Relaxed crystal structures

Mn2FeCo (P4mm), relaxed in r2SCAN:
{"group": "P4mm", "cell": {"a": 2.896, "c": 5.929}, "sites": [["Mn", "1a", 0, 0, 0], ["Co", "1b", 0.5, 0.5, 0.2483], ["Fe", "1a", 0, 0, 0.4715], ["Mn", "1b", 0.5, 0.5, 0.7418]]}

Mn2FeCo (P4mm), relaxed in r2SCAN:
{"group": "P4mm", "cell": {"a": 2.931, "c": 11.473}, "sites": [["Mn", "1a", 0, 0, 0], ["Co", "1b", 0.5, 0.5, 0.1217], ["Mn", "1a", 0, 0, 0.2423], ["Mn", "1b", 0.5, 0.5, 0.374], ["Co", "1a", 0, 0, 0.4992], ["Fe", "1b", 0.5, 0.5, 0.6158], ["Fe", "1a", 0, 0, 0.7395], ["Mn", "1b", 0.5, 0.5, 0.8703]]}

Mn2FeCo (P4/mmm), relaxed in r2SCAN:
{"group": "P4/mmm", "cell": {"a": 3.591, "c": 3.761}, "sites": [["Fe", "1a", 0, 0, 0], ["Co", "1c", 0.5, 0.5, 0], ["Mn", "2e", 0, 0.5, 0.5]]}

Mn2FeCo (P4mm), relaxed in r2SCAN:
{"group": "P4mm", "cell": {"a": 2.953, "c": 33.97}, "sites": [["Mn", "1a", 0, 0, 0], ["Co", "1b", 0.5, 0.5, 0.0407], ["Mn", "1a", 0, 0, 0.0814], ["Mn", "1b", 0.5, 0.5, 0.1259], ["Co", "1a", 0, 0, 0.1665], ["Mn", "1b", 0.5, 0.5, 0.2072], ["Mn", "1a", 0, 0, 0.2516], ["Co", "1b", 0.5, 0.5, 0.2923], ["Mn", "1a", 0, 0, 0.333], ["Mn", "1b", 0.5, 0.5, 0.3774], ["Co", "1a", 0, 0, 0.4181], ["Mn", "1b", 0.5, 0.5, 0.4587], ["Mn", "1a", 0, 0, 0.5031], ["Co", "1b", 0.5, 0.5, 0.5439], ["Mn", "1a", 0, 0, 0.5845], ["Mn", "1b", 0.5, 0.5, 0.6288], ["Co", "1a", 0, 0, 0.6712], ["Fe", "1b", 0.5, 0.5, 0.7098], ["Fe", "1a", 0, 0, 0.7522], ["Fe", "1b", 0.5, 0.5, 0.7918], ["Fe", "1a", 0, 0, 0.8323], ["Fe", "1b", 0.5, 0.5, 0.8732], ["Fe", "1a", 0, 0, 0.9115], ["Mn", "1b", 0.5, 0.5, 0.9565]]}

Mn2FeCo (P4/nmm), relaxed in r2SCAN:
{"group": "P4/nmm", "origin": 2, "cell": {"a": 2.874, "c": 12.326}, "sites": [["Fe", "2c", 0.25, 0.25, 0.061], ["Co", "2c", 0.25, 0.25, 0.8291], ["Mn", "2c", 0.25, 0.25, 0.2906], ["Mn", "2c", 0.25, 0.25, 0.5737]]}

Mn2FeCo (C2/m), relaxed in r2SCAN:
{"group": "C2/m", "cell": {"a": 8.388, "b": 8.401, "c": 4.713, "beta": 116.66}, "sites": [["Fe", "2a", 0, 0, 0], ["Co", "2b", 0, 0.5, 0], ["Co", "4e", 0.25, 0.25, 0], ["Fe", "4i", 0.3273, 0, 0.3093], ["Mn", "4i", 0.8318, 0, 0.3323], ["Mn", "8j", 0.0821, 0.2519, 0.3286]]}

Mn2FeCo (P4/nmm), relaxed in r2SCAN:
{"group": "P4/nmm", "origin": 2, "cell": {"a": 2.952, "c": 11.312}, "sites": [["Mn", "2c", 0.25, 0.25, 0.0666], ["Mn", "2c", 0.25, 0.25, 0.3102], ["Fe", "2c", 0.25, 0.25, 0.5607], ["Co", "2c", 0.25, 0.25, 0.8106]]}
